Relaxed structures from a DFT study of these cases:
- tricarbonyl(trimethylenemethane)ruthenium adsorbed on a full inhibitor layer of hexafluoroacetylacetone (enol) (bound by Hhfac → C5HO2F6* + ½ H2; 2.7 per nm²) on bare Cu(111)
- the reaction Ru(tmm)(CO)3 → Ru(tmm)(CO)2* + CO* (Ru(tmm)(CO)3 = tricarbonyl(trimethylenemethane)ruthenium) at a full inhibitor layer of hexafluoroacetylacetone (enol) (bound by Hhfac → C5HO2F6* + ½ H2; 2.7 per nm²) on bare Cu(111)
- the reaction [C5HF6O2]* + Ru(tmm)(CO)3 → [C5HF6O2]Ru(tmm)(CO)2* + CO (Ru(tmm)(CO)3 = tricarbonyl(trimethylenemethane)ruthenium) at a full inhibitor layer of hexafluoroacetylacetone (enol) (bound by Hhfac → C5HO2F6* + ½ H2; 2.7 per nm²) on bare Cu(111)
- tricarbonyl(trimethylenemethane)ruthenium adsorbed on a full inhibitor layer of hexafluoroacetylacetone (enol) (bound by Hhfac → C5HO2F6* + ½ H2; 2.7 per nm²), less one molecule per cell, on bare Cu(111)
- the reaction Ru(tmm)(CO)3 → Ru(tmm)(CO)2* + CO* (Ru(tmm)(CO)3 = tricarbonyl(trimethylenemethane)ruthenium) at a full inhibitor layer of hexafluoroacetylacetone (enol) (bound by Hhfac → C5HO2F6* + ½ H2; 2.7 per nm²), less one molecule per cell, on bare Cu(111)

They can include metastable forms and reference structures, such as a clean host or a free molecule. Learned potentials proposed many of the starting structures, and made any amorphous part.

A slab (C27Cu108F24H10O11Ru), relaxed in r2SCAN+rVV10 with the first 54 atoms held:
181
Lattice="13.0813 0 0 -6.5407 11.3288 0 0 0 30" pbc="T T F"
Cu 2.907 0 6
Cu 7.267 0 6
Cu 11.628 0 6
Cu 0.727 1.259 6
Cu 5.087 1.259 6
Cu 9.448 1.259 6
Cu -1.454 2.518 6
Cu 2.907 2.518 6
Cu 7.267 2.518 6
Cu 0.727 3.776 6
Cu 5.087 3.776 6
Cu 9.448 3.776 6
Cu -1.454 5.035 6
Cu 2.907 5.035 6
Cu 7.267 5.035 6
Cu -3.634 6.294 6
Cu 0.727 6.294 6
Cu 5.087 6.294 6
Cu -1.454 7.553 6
Cu 2.907 7.553 6
Cu 7.267 7.553 6
Cu -3.634 8.811 6
Cu 0.727 8.811 6
Cu 5.087 8.811 6
Cu -5.814 10.07 6
Cu -1.453 10.07 6
Cu 2.907 10.07 6
Cu 1.454 0 8.056
Cu 5.814 0 8.056
Cu 10.174 0 8.056
Cu -0.727 1.259 8.056
Cu 3.634 1.259 8.056
Cu 7.994 1.259 8.056
Cu 1.454 2.518 8.056
Cu 5.814 2.518 8.056
Cu 10.174 2.518 8.056
Cu -0.727 3.776 8.056
Cu 3.634 3.776 8.056
Cu 7.994 3.776 8.056
Cu -2.907 5.035 8.056
Cu 1.454 5.035 8.056
Cu 5.814 5.035 8.056
Cu -0.727 6.294 8.056
Cu 3.634 6.294 8.056
Cu 7.994 6.294 8.056
Cu -2.907 7.553 8.056
Cu 1.454 7.553 8.056
Cu 5.814 7.553 8.056
Cu -5.087 8.811 8.056
Cu -0.727 8.811 8.056
Cu 3.634 8.811 8.056
Cu -2.907 10.07 8.056
Cu 1.454 10.07 8.056
Cu 5.814 10.07 8.056
Cu 2.166 1.229 10.097
Cu 10.905 1.223 10.112
Cu 6.539 1.254 10.093
Cu -0.012 2.486 10.103
Cu 4.364 2.513 10.092
Cu 8.708 2.516 10.094
Cu 2.183 3.77 10.082
Cu 6.539 3.782 10.142
Cu 10.871 3.752 10.098
Cu -0.012 5.026 10.103
Cu 4.354 5.029 10.13
Cu -2.193 6.251 10.09
Cu 2.181 6.278 10.093
Cu 6.532 6.281 10.056
Cu -0.001 7.538 10.136
Cu 4.353 7.549 10.112
Cu -4.319 7.55 10.061
Cu -2.182 8.777 10.088
Cu 2.158 8.788 10.111
Cu 6.52 8.821 10.064
Cu -4.378 10.048 10.117
Cu -0.028 10.033 10.13
Cu -2.2 11.309 10.088
Cu 2.161 11.299 10.068
Cu 6.518 11.314 10.144
Cu 8.71 5.032 10.168
Cu 4.374 10.051 10.16
Cu 9.422 1.177 12.038
Cu 7.349 7.614 11.961
Cu 5.072 1.227 12.094
Cu 7.218 2.446 12.134
Cu 2.906 2.502 12.087
Cu 11.617 2.459 12.114
Cu 0.737 3.733 12.078
Cu -1.421 4.979 12.125
Cu 2.888 4.985 12.148
Cu 0.712 6.239 12.138
Cu 5.082 6.289 12.124
Cu -1.464 7.45 12.111
Cu 2.909 7.557 12.113
Cu 2.883 10.039 12.101
Cu 7.223 10.045 12.147
Cu -1.501 10.056 12.14
Cu 0.702 11.294 12.101
Cu 2.909 0.013 12.155
Cu 0.706 1.277 12.158
Cu 5.053 3.713 12.167
Cu 9.402 3.744 12.168
Cu 7.262 5.152 12.215
Cu -3.608 6.302 12.222
Cu -3.643 8.85 12.17
Cu 0.703 8.787 12.216
Cu 5.134 8.759 12.254
Cu 5.054 11.3 12.297
O 10.852 3.738 13.702
O 8.169 3.044 13.815
O 2.071 6.297 13.777
O 1.326 0.368 13.888
C 5.992 5.279 13.93
C -2.597 7.044 13.945
C -2.819 9.517 13.965
H -1.516 7.187 14.124
H -1.726 9.549 14.093
O 5.426 4.268 14.225
Ru 6.497 7.092 14.218
O 0.512 8.837 14.21
C -3.37 8.224 14.31
O 4.918 11.225 14.325
C 4.91 8.079 14.363
H -3.284 10.362 14.445
H -2.905 6.14 14.474
F 7.867 0.354 14.733
O 3.877 8.428 14.785
C 8.486 2.57 14.942
C 10.789 3.362 14.942
F 0.033 3.027 15.026
F 2.699 4.064 14.98
C 1.892 6.289 15.049
F 3.442 1.328 15.086
C -4.563 8.081 15.083
C 1.233 0.439 15.158
F 6.265 1.727 15.189
C 0.581 8.37 15.368
C 7.539 1.48 15.452
H -4.953 9.01 15.487
C 5.384 11.178 15.481
C 9.737 2.756 15.571
F -0.719 4.955 15.632
C -0.992 3.643 15.675
C 2.561 5.123 15.792
C 1.217 7.205 15.822
H 8.678 7.294 15.82
C 0.144 0.121 15.94
C 2.489 0.904 15.929
F -0.616 10.331 16.035
C 6.401 6.841 16.098
F 3.784 5.492 16.203
F 3.167 10.636 16.209
O 7.308 4.021 16.369
C -0.218 9.128 16.457
H 9.845 2.453 16.603
O 9.723 5.666 16.625
C 4.412 10.803 16.63
F 7.692 1.193 16.736
F -3.54 11.219 16.652
F 2.198 1.895 16.771
F -1.32 8.418 16.757
F -0.983 3.237 16.937
F 1.868 4.738 16.864
H 1.143 6.993 16.881
H 0.285 0.151 17.013
O 6.304 6.778 17.232
F 4.823 9.668 17.221
F 10.948 0.436 17.573
C 7.473 4.01 17.605
F 0.497 9.286 17.572
F 5.378 2.856 17.671
C 9.553 5.324 17.803
F -1.279 5.906 18.334
C 6.312 3.416 18.446
C 8.548 4.501 18.352
C -2.538 5.967 18.807
F -2.84 7.268 18.974
F 5.709 4.373 19.177
F 6.75 2.475 19.305
H 8.532 4.358 19.423
F -2.536 5.393 20.019

A slab (C20Cu108F24H4O8), relaxed in r2SCAN+rVV10 with the first 54 atoms held:
164
Lattice="13.0813 0 0 -6.5407 11.3288 0 0 0 25" pbc="T T F"
Cu 2.907 0 6
Cu 7.267 0 6
Cu 11.628 0 6
Cu 0.727 1.259 6
Cu 5.087 1.259 6
Cu 9.448 1.259 6
Cu -1.454 2.518 6
Cu 2.907 2.518 6
Cu 7.267 2.518 6
Cu 0.727 3.776 6
Cu 5.087 3.776 6
Cu 9.448 3.776 6
Cu -1.454 5.035 6
Cu 2.907 5.035 6
Cu 7.267 5.035 6
Cu -3.634 6.294 6
Cu 0.727 6.294 6
Cu 5.087 6.294 6
Cu -1.454 7.553 6
Cu 2.907 7.553 6
Cu 7.267 7.553 6
Cu -3.634 8.811 6
Cu 0.727 8.811 6
Cu 5.087 8.811 6
Cu -5.814 10.07 6
Cu -1.453 10.07 6
Cu 2.907 10.07 6
Cu 1.454 0 8.056
Cu 5.814 0 8.056
Cu 10.174 0 8.056
Cu -0.727 1.259 8.056
Cu 3.634 1.259 8.056
Cu 7.994 1.259 8.056
Cu 1.454 2.518 8.056
Cu 5.814 2.518 8.056
Cu 10.174 2.518 8.056
Cu -0.727 3.776 8.056
Cu 3.634 3.776 8.056
Cu 7.994 3.776 8.056
Cu -2.907 5.035 8.056
Cu 1.454 5.035 8.056
Cu 5.814 5.035 8.056
Cu -0.727 6.294 8.056
Cu 3.634 6.294 8.056
Cu 7.994 6.294 8.056
Cu -2.907 7.553 8.056
Cu 1.454 7.553 8.056
Cu 5.814 7.553 8.056
Cu -5.087 8.811 8.056
Cu -0.727 8.811 8.056
Cu 3.634 8.811 8.056
Cu -2.907 10.07 8.056
Cu 1.454 10.07 8.056
Cu 5.814 10.07 8.056
Cu 2.167 1.236 10.117
Cu 6.544 1.24 10.067
Cu 10.898 1.233 10.104
Cu 0.002 2.489 10.106
Cu 4.35 2.503 10.068
Cu 8.72 2.512 10.096
Cu 2.16 3.769 10.073
Cu 6.528 3.757 10.08
Cu 10.893 3.773 10.088
Cu -0.019 5.033 10.109
Cu 4.344 5.019 10.079
Cu 8.718 5.021 10.094
Cu -2.192 6.294 10.148
Cu 2.164 6.294 10.093
Cu 6.524 6.275 10.067
Cu -0.011 7.546 10.123
Cu 4.339 7.545 10.114
Cu 8.718 7.519 10.096
Cu -2.169 8.801 10.124
Cu 2.179 8.813 10.148
Cu 6.525 8.802 10.073
Cu -4.368 10.067 10.106
Cu -0.017 10.052 10.129
Cu 4.348 10.059 10.134
Cu -2.198 11.312 10.101
Cu 2.189 11.3 10.114
Cu 6.536 11.319 10.127
Cu 7.263 0.03 12.107
Cu 5.105 1.305 12.061
Cu 9.437 1.279 12.123
Cu 2.925 2.548 12.07
Cu 7.261 2.51 12.11
Cu 11.624 2.51 12.111
Cu 9.435 3.733 12.123
Cu 0.73 3.768 12.116
Cu 5.075 3.762 12.127
Cu -1.435 4.989 12.142
Cu 2.912 5.001 12.103
Cu 7.204 5 12.082
Cu 0.708 6.23 12.123
Cu 5.071 6.248 12.113
Cu 7.234 7.486 12.075
Cu 5.059 8.725 12.121
Cu -3.668 8.754 12.067
Cu 7.299 10.003 12.095
Cu 2.893 0.011 12.163
Cu 11.607 0.049 12.152
Cu 0.716 1.3 12.2
Cu 9.365 6.282 12.182
Cu -1.464 7.54 12.201
Cu 2.924 7.514 12.158
Cu 0.705 8.865 12.153
Cu -1.444 10.098 12.174
Cu 2.91 10.094 12.258
O 5.913 9.963 13.634
O 1.358 7.496 13.717
O 9.82 5.132 13.784
O -2.546 10.807 13.88
O 1.463 0.775 14.021
O -1.58 7.749 14.173
O 3.103 10.452 14.276
H 7.318 5.216 14.422
C 9.265 4.574 14.82
F -4.784 9.44 14.841
C 4.162 0.146 14.944
F 0.957 3.389 14.936
C 5.937 9.78 14.911
F 6.247 1.188 14.987
F 5.132 3.827 14.972
F 2.852 5.437 15.034
C 1.257 7.158 14.956
C 1.99 1.276 15.054
C 7.925 4.595 15.083
F -0.297 10.352 15.146
F 3.587 7.468 15.215
F 7.016 7.724 15.154
C -1.159 7.526 15.324
F -1.546 4.249 15.358
C 7.165 9.038 15.436
C 3.623 10.449 15.409
C 5.583 0.129 15.512
C 3.247 0.983 15.575
F 10.228 2.541 15.593
C 2.572 6.653 15.551
C 10.293 3.878 15.725
C 0.135 7.171 15.749
C 1.133 2.333 15.76
C 4.935 10.096 15.788
F -0.076 1.83 16.039
C 7.232 3.894 16.134
F -3.381 7.142 16.065
C 5.705 4.187 16.151
F 8.387 0.427 16.258
F 5.463 5.5 16.319
C -2.225 7.714 16.423
H 3.56 1.483 16.48
F -2.463 9.03 16.596
C 2.661 10.76 16.573
F 5.617 0.232 16.836
H 0.264 6.92 16.791
F 7.326 9.162 16.753
F 1.913 9.66 16.825
H 5.135 9.991 16.844
F 1.67 2.79 16.892
F 2.55 6.539 16.876
O 7.676 3.12 16.954
F 10.161 4.195 17.009
F 5.08 3.522 17.116
F -1.86 7.21 17.605
F 3.3 11.077 17.704

A slab (C27Cu108F24H10O11Ru), relaxed in r2SCAN+rVV10 with the first 54 atoms held:
181
Lattice="13.0813 0 0 -6.5407 11.3288 0 0 0 30" pbc="T T F"
Cu 2.907 0 6
Cu 7.267 0 6
Cu 11.628 0 6
Cu 0.727 1.259 6
Cu 5.087 1.259 6
Cu 9.448 1.259 6
Cu -1.454 2.518 6
Cu 2.907 2.518 6
Cu 7.267 2.518 6
Cu 0.727 3.776 6
Cu 5.087 3.776 6
Cu 9.448 3.776 6
Cu -1.454 5.035 6
Cu 2.907 5.035 6
Cu 7.267 5.035 6
Cu -3.634 6.294 6
Cu 0.727 6.294 6
Cu 5.087 6.294 6
Cu -1.454 7.553 6
Cu 2.907 7.553 6
Cu 7.267 7.553 6
Cu -3.634 8.811 6
Cu 0.727 8.811 6
Cu 5.087 8.811 6
Cu -5.814 10.07 6
Cu -1.453 10.07 6
Cu 2.907 10.07 6
Cu 1.454 0 8.056
Cu 5.814 0 8.056
Cu 10.174 0 8.056
Cu -0.727 1.259 8.056
Cu 3.634 1.259 8.056
Cu 7.994 1.259 8.056
Cu 1.454 2.518 8.056
Cu 5.814 2.518 8.056
Cu 10.174 2.518 8.056
Cu -0.727 3.776 8.056
Cu 3.634 3.776 8.056
Cu 7.994 3.776 8.056
Cu -2.907 5.035 8.056
Cu 1.454 5.035 8.056
Cu 5.814 5.035 8.056
Cu -0.727 6.294 8.056
Cu 3.634 6.294 8.056
Cu 7.994 6.294 8.056
Cu -2.907 7.553 8.056
Cu 1.454 7.553 8.056
Cu 5.814 7.553 8.056
Cu -5.087 8.811 8.056
Cu -0.727 8.811 8.056
Cu 3.634 8.811 8.056
Cu -2.907 10.07 8.056
Cu 1.454 10.07 8.056
Cu 5.814 10.07 8.056
Cu 2.172 1.244 10.099
Cu 10.895 1.234 10.09
Cu 6.511 1.251 10.097
Cu -0.001 2.494 10.093
Cu 4.356 2.487 10.122
Cu 8.719 2.522 10.099
Cu 2.177 3.753 10.087
Cu 6.528 3.767 10.081
Cu 10.887 3.762 10.099
Cu -0.015 5.032 10.107
Cu 4.356 5.025 10.078
Cu 8.721 5.003 10.104
Cu -2.188 6.28 10.103
Cu 2.166 6.282 10.092
Cu 6.536 6.281 10.081
Cu -0.004 7.544 10.098
Cu 4.345 7.542 10.119
Cu 8.704 7.538 10.073
Cu -2.192 8.8 10.084
Cu 2.172 8.794 10.126
Cu 6.534 8.812 10.134
Cu -4.388 10.068 10.134
Cu -0.019 10.053 10.095
Cu 4.362 10.051 10.094
Cu -2.192 11.325 10.138
Cu 2.176 11.309 10.082
Cu 6.546 11.3 10.15
Cu 7.268 0.015 12.077
Cu 11.627 0.028 12.123
Cu 9.42 1.269 12.082
Cu 2.917 2.539 12.12
Cu 7.257 2.522 12.095
Cu 11.635 2.491 12.096
Cu 0.712 3.774 12.09
Cu 5.097 3.776 12.118
Cu -1.462 5.018 12.145
Cu 2.934 4.992 12.086
Cu 7.253 5.022 12.11
Cu 0.701 6.241 12.135
Cu 5.099 6.256 12.126
Cu 9.413 6.29 12.096
Cu -1.505 7.497 12.105
Cu 7.259 7.498 12.125
Cu -3.673 8.772 12.091
Cu 0.75 8.839 12.119
Cu -1.497 10.061 12.119
Cu 2.875 10.081 12.118
Cu -3.649 11.275 12.148
Cu 0.703 1.264 12.154
Cu 5.096 1.263 12.241
Cu 9.431 3.759 12.202
Cu 2.941 7.506 12.154
Cu 5.092 8.739 12.152
Cu 7.241 10.026 12.289
O 2.264 1.316 13.75
O -0.645 8.628 13.685
O 4.243 10.139 13.689
O 1.652 7.048 13.81
O 10.3 3.968 14.003
O 5.17 0.86 14.21
H 7.786 4.069 14.314
O 7.083 9.823 14.337
F 1.054 3.68 14.769
F 9.323 0.94 14.943
C 2.417 1.783 14.939
C -0.748 8.225 14.898
F 1.861 10.301 14.946
C 4.225 10.427 14.944
F 5.623 4.127 15.01
F -2.95 7.494 15.02
C 9.704 4.222 15.108
C 1.405 7.119 15.056
F -2.633 9.636 15.088
C 8.332 4.286 15.23
F 0.069 1.803 15.251
C 4.769 1.173 15.351
C 2.902 11.01 15.427
C 1.185 2.519 15.463
F 3.118 5.552 15.477
C -2.128 8.461 15.497
C 6.572 9.923 15.469
C 0.222 7.569 15.635
C 3.531 1.71 15.741
C 5.258 10.289 15.83
F -1.158 4.446 15.896
F 5.828 6.119 15.855
C 2.567 6.682 15.945
F 3.509 7.646 15.908
C 6.057 4.816 16.095
F 6.937 1.61 16.194
C -2.435 4.425 16.307
C 7.561 4.606 16.367
C 5.81 0.927 16.46
F 8.135 8.465 16.461
F -0.413 10.95 16.502
C -5.548 9.644 16.643
H 0.059 7.413 16.693
F -4.603 10.603 16.691
F 2.791 11.063 16.748
H 3.436 2.059 16.758
F 1.248 2.826 16.753
F -2.144 8.422 16.82
H 5.052 10.454 16.876
F -2.649 5.579 16.95
F 5.302 4.431 17.122
F 10.522 3.419 17.184
F 2.212 6.486 17.21
O 7.973 4.794 17.516
F 5.391 1.288 17.675
F 6.924 9.621 17.83
O 4.98 7.393 18.668
C 5.919 6.754 18.872
C -0.661 6.466 19.063
C 8.639 7.164 19.29
Ru 7.411 5.735 19.389
O -3.712 8.053 19.352
H 6.513 3.057 19.71
O -1.098 5.88 19.918
H 8.946 3.437 20.064
C 6.321 3.972 20.259
H 5.291 4.167 20.526
C 8.695 4.337 20.613
C 7.358 4.525 21.065
H 9.503 4.824 21.142
C 7.081 5.87 21.517
H 6.065 6.117 21.8
H 7.854 6.398 22.062

A slab (C26Cu108F24H10O10Ru), relaxed in r2SCAN+rVV10 with the first 54 atoms held:
179
Lattice="13.0813 0 0 -6.5407 11.3288 0 0 0 30" pbc="T T F"
Cu 2.907 0 6
Cu 7.267 0 6
Cu 11.628 0 6
Cu 0.727 1.259 6
Cu 5.087 1.259 6
Cu 9.448 1.259 6
Cu -1.454 2.518 6
Cu 2.907 2.518 6
Cu 7.267 2.518 6
Cu 0.727 3.776 6
Cu 5.087 3.776 6
Cu 9.448 3.776 6
Cu -1.454 5.035 6
Cu 2.907 5.035 6
Cu 7.267 5.035 6
Cu -3.634 6.294 6
Cu 0.727 6.294 6
Cu 5.087 6.294 6
Cu -1.454 7.553 6
Cu 2.907 7.553 6
Cu 7.267 7.553 6
Cu -3.634 8.811 6
Cu 0.727 8.811 6
Cu 5.087 8.811 6
Cu -5.814 10.07 6
Cu -1.453 10.07 6
Cu 2.907 10.07 6
Cu 1.454 0 8.056
Cu 5.814 0 8.056
Cu 10.174 0 8.056
Cu -0.727 1.259 8.056
Cu 3.634 1.259 8.056
Cu 7.994 1.259 8.056
Cu 1.454 2.518 8.056
Cu 5.814 2.518 8.056
Cu 10.174 2.518 8.056
Cu -0.727 3.776 8.056
Cu 3.634 3.776 8.056
Cu 7.994 3.776 8.056
Cu -2.907 5.035 8.056
Cu 1.454 5.035 8.056
Cu 5.814 5.035 8.056
Cu -0.727 6.294 8.056
Cu 3.634 6.294 8.056
Cu 7.994 6.294 8.056
Cu -2.907 7.553 8.056
Cu 1.454 7.553 8.056
Cu 5.814 7.553 8.056
Cu -5.087 8.811 8.056
Cu -0.727 8.811 8.056
Cu 3.634 8.811 8.056
Cu -2.907 10.07 8.056
Cu 1.454 10.07 8.056
Cu 5.814 10.07 8.056
Cu 2.173 1.245 10.099
Cu 10.895 1.234 10.09
Cu 6.513 1.251 10.098
Cu -0.001 2.494 10.092
Cu 4.357 2.488 10.123
Cu 8.72 2.523 10.1
Cu 2.177 3.754 10.087
Cu 6.529 3.768 10.082
Cu 10.887 3.763 10.1
Cu -0.015 5.032 10.106
Cu 4.357 5.026 10.077
Cu 8.722 5.003 10.105
Cu -2.188 6.281 10.103
Cu 2.167 6.283 10.092
Cu 6.537 6.281 10.08
Cu -0.004 7.544 10.099
Cu 4.346 7.544 10.118
Cu 8.704 7.539 10.073
Cu -2.191 8.801 10.084
Cu 2.172 8.794 10.126
Cu 6.533 8.813 10.135
Cu -4.388 10.069 10.134
Cu -0.018 10.055 10.094
Cu 4.362 10.052 10.094
Cu -2.192 11.327 10.136
Cu 2.176 11.31 10.082
Cu 6.546 11.3 10.149
Cu 7.269 0.015 12.078
Cu 11.626 0.029 12.124
Cu 9.421 1.27 12.082
Cu 2.918 2.541 12.12
Cu 7.259 2.523 12.095
Cu 11.635 2.492 12.097
Cu 0.712 3.773 12.088
Cu 5.099 3.777 12.119
Cu -1.461 5.019 12.142
Cu 2.935 4.993 12.085
Cu 7.254 5.023 12.11
Cu 0.702 6.24 12.133
Cu 5.099 6.257 12.123
Cu 9.413 6.291 12.096
Cu -1.505 7.498 12.107
Cu 7.259 7.499 12.122
Cu -3.673 8.773 12.091
Cu 0.749 8.839 12.12
Cu -1.496 10.062 12.114
Cu 2.874 10.081 12.118
Cu -3.648 11.276 12.146
Cu 0.703 1.264 12.152
Cu 5.097 1.264 12.24
Cu 9.433 3.761 12.207
Cu 2.937 7.506 12.153
Cu 5.092 8.739 12.155
Cu 7.242 10.027 12.29
O 2.272 1.315 13.743
O -0.638 8.603 13.692
O 4.249 10.131 13.688
O 1.651 7.007 13.821
O 10.306 3.977 14.008
O 5.18 0.856 14.209
H 7.795 4.091 14.314
O 7.093 9.834 14.339
F 1.05 3.67 14.763
F 9.298 0.9 14.947
C 2.425 1.782 14.934
C -0.748 8.198 14.902
C 4.227 10.408 14.946
F 5.634 4.113 15.01
F -2.954 7.476 15.035
F 1.865 10.247 14.951
C 9.711 4.229 15.113
C 1.401 7.081 15.065
F -2.626 9.618 15.081
C 8.339 4.302 15.232
C 4.776 1.17 15.349
F 0.078 1.787 15.251
C 2.896 10.972 15.431
C 1.19 2.511 15.459
F 3.116 5.518 15.494
C -2.127 8.444 15.5
C 6.58 9.932 15.471
C 0.217 7.534 15.64
C 3.538 1.709 15.735
F 5.829 6.122 15.816
C 5.261 10.276 15.832
F -1.15 4.402 15.91
F 3.501 7.615 15.919
C 2.562 6.649 15.957
C 6.061 4.825 16.084
F 6.931 1.625 16.217
C -2.429 4.408 16.317
C 7.564 4.624 16.366
C 5.812 0.922 16.462
F 8.134 8.482 16.486
F -0.393 10.949 16.487
C -5.534 9.672 16.645
F 1.255 2.82 16.748
H 0.051 7.381 16.696
F -4.577 10.62 16.662
H 3.441 2.056 16.752
F -2.141 8.417 16.824
F 2.785 11.024 16.752
H 5.052 10.435 16.878
F -2.619 5.56 16.968
F 5.302 4.459 17.114
F 10.5 3.397 17.186
F 2.207 6.454 17.224
O 7.971 4.819 17.517
F 5.377 1.257 17.678
F 6.95 9.687 17.838
O 5.017 7.505 18.608
C 5.931 6.835 18.826
C 8.65 7.166 19.295
Ru 7.378 5.772 19.377
O -3.682 8.038 19.369
H 6.38 3.127 19.701
H 8.814 3.426 20.114
C 6.206 4.055 20.236
H 5.175 4.292 20.468
C 8.581 4.342 20.645
C 7.241 4.582 21.061
H 9.391 4.807 21.191
C 6.999 5.938 21.495
H 5.985 6.224 21.75
H 7.776 6.446 22.054

A slab (C22Cu108F18H9O9Ru), relaxed in r2SCAN+rVV10 with the first 54 atoms held:
167
Lattice="13.0813 0 0 -6.5407 11.3288 0 0 0 27.5" pbc="T T F"
Cu 2.907 0 6
Cu 7.267 0 6
Cu 11.628 0 6
Cu 0.727 1.259 6
Cu 5.087 1.259 6
Cu 9.448 1.259 6
Cu -1.454 2.518 6
Cu 2.907 2.518 6
Cu 7.267 2.518 6
Cu 0.727 3.776 6
Cu 5.087 3.776 6
Cu 9.448 3.776 6
Cu -1.454 5.035 6
Cu 2.907 5.035 6
Cu 7.267 5.035 6
Cu -3.634 6.294 6
Cu 0.727 6.294 6
Cu 5.087 6.294 6
Cu -1.454 7.553 6
Cu 2.907 7.553 6
Cu 7.267 7.553 6
Cu -3.634 8.811 6
Cu 0.727 8.811 6
Cu 5.087 8.811 6
Cu -5.814 10.07 6
Cu -1.453 10.07 6
Cu 2.907 10.07 6
Cu 1.454 0 8.055
Cu 5.814 0 8.055
Cu 10.174 0 8.055
Cu -0.727 1.259 8.055
Cu 3.634 1.259 8.055
Cu 7.994 1.259 8.055
Cu 1.454 2.518 8.055
Cu 5.814 2.518 8.055
Cu 10.174 2.518 8.055
Cu -0.727 3.776 8.055
Cu 3.634 3.776 8.055
Cu 7.994 3.776 8.055
Cu -2.907 5.035 8.055
Cu 1.454 5.035 8.055
Cu 5.814 5.035 8.055
Cu -0.727 6.294 8.055
Cu 3.634 6.294 8.055
Cu 7.994 6.294 8.055
Cu -2.907 7.553 8.055
Cu 1.454 7.553 8.055
Cu 5.814 7.553 8.055
Cu -5.087 8.811 8.055
Cu -0.727 8.811 8.055
Cu 3.634 8.811 8.055
Cu -2.907 10.07 8.055
Cu 1.454 10.07 8.055
Cu 5.814 10.07 8.055
Cu 10.879 1.248 10.088
Cu 2.183 1.255 10.13
Cu 6.537 1.261 10.07
Cu -0.006 2.501 10.096
Cu 4.344 2.51 10.099
Cu 8.724 2.521 10.1
Cu 2.18 3.747 10.11
Cu 6.546 3.755 10.091
Cu 10.878 3.773 10.119
Cu -0.018 5.033 10.131
Cu 4.358 5.034 10.085
Cu 8.731 5.008 10.129
Cu -2.19 6.267 10.118
Cu 2.168 6.29 10.097
Cu 6.53 6.279 10.085
Cu -0.005 7.532 10.107
Cu 4.355 7.54 10.095
Cu 8.73 7.51 10.098
Cu -2.183 8.788 10.1
Cu 2.173 8.806 10.135
Cu 6.528 8.803 10.098
Cu -0.019 10.042 10.077
Cu 4.34 10.047 10.119
Cu -4.368 10.066 10.096
Cu -6.537 11.323 10.083
Cu -2.196 11.3 10.12
Cu 2.188 11.308 10.106
Cu 0.689 11.318 12.026
Cu 5.096 1.249 12.083
Cu 0.686 1.261 12.132
Cu 9.439 1.26 12.133
Cu 7.25 2.516 12.137
Cu 11.619 2.474 12.081
Cu 0.747 3.747 12.107
Cu 5.104 3.781 12.098
Cu 2.919 5.01 12.075
Cu 7.24 5.038 12.102
Cu 5.095 6.254 12.141
Cu -1.489 7.486 12.097
Cu 2.893 7.532 12.109
Cu 7.258 7.528 12.08
Cu -3.666 8.782 12.081
Cu 0.727 8.817 12.116
Cu 5.113 8.829 12.14
Cu 7.242 10.03 12.108
Cu 5.068 11.326 12.092
Cu 2.919 2.524 12.213
Cu -1.456 4.955 12.224
Cu 0.732 6.277 12.161
Cu -1.494 10.085 12.155
Cu 2.9 10.078 12.23
Cu -3.62 11.299 12.157
Cu 9.399 3.708 12.297
Cu 9.422 6.227 12.255
O 1.566 0.361 13.8
O 4.317 7.633 13.75
O -0.721 9.003 13.764
C 8.474 2.252 13.884
H 8.907 1.255 14.08
H 7.389 2.125 14.078
O 3.653 2.401 14.139
O 1.035 6.791 14.12
C -0.928 4.521 14.202
C -3.398 6.859 14.218
O 2.675 10.105 14.276
O 0.082 4.017 14.521
Ru -2.787 5.014 14.572
O -3.725 7.912 14.607
H 7.41 4.635 14.778
C 8.994 3.178 14.904
F 12.216 0.147 15.036
C 1.446 0.633 15.046
C 4.461 7.777 15.014
C -0.591 9.057 15.036
F 5.642 0.067 15.093
H 10.909 2.207 15.109
F 5.196 5.534 15.123
C 3.383 2.116 15.324
C 8.302 4.351 15.329
C 0.853 7.094 15.316
F 6.686 7.087 15.354
C 3.066 9.789 15.417
C 10.267 2.985 15.51
C 5.41 6.753 15.639
F 7.026 9.89 15.634
F -2.614 10.17 15.562
C -1.283 10.248 15.696
C -6.254 11.215 15.702
C 2.266 1.419 15.822
F 5.588 2.863 15.823
F 2.495 5.459 15.784
C 0.104 8.167 15.83
C 3.908 8.74 15.827
F 8.14 0.176 16.193
C -2.402 5.679 16.299
C 4.411 2.574 16.384
H 8.273 4.587 16.387
C 1.532 6.179 16.357
H 10.374 3.153 16.574
C 2.589 10.697 16.576
H 2.106 1.42 16.891
F 0.64 5.333 16.904
H 0.103 8.322 16.899
H 4.125 8.674 16.884
F 10.144 0.14 17.013
F 0.092 0.212 16.982
F 3.984 3.662 17.043
F 5.3 6.666 16.967
F -1.004 10.348 16.996
F 4.616 1.615 17.303
O -2.223 6.108 17.344
F 2.074 6.876 17.371
F 2.156 9.979 17.625
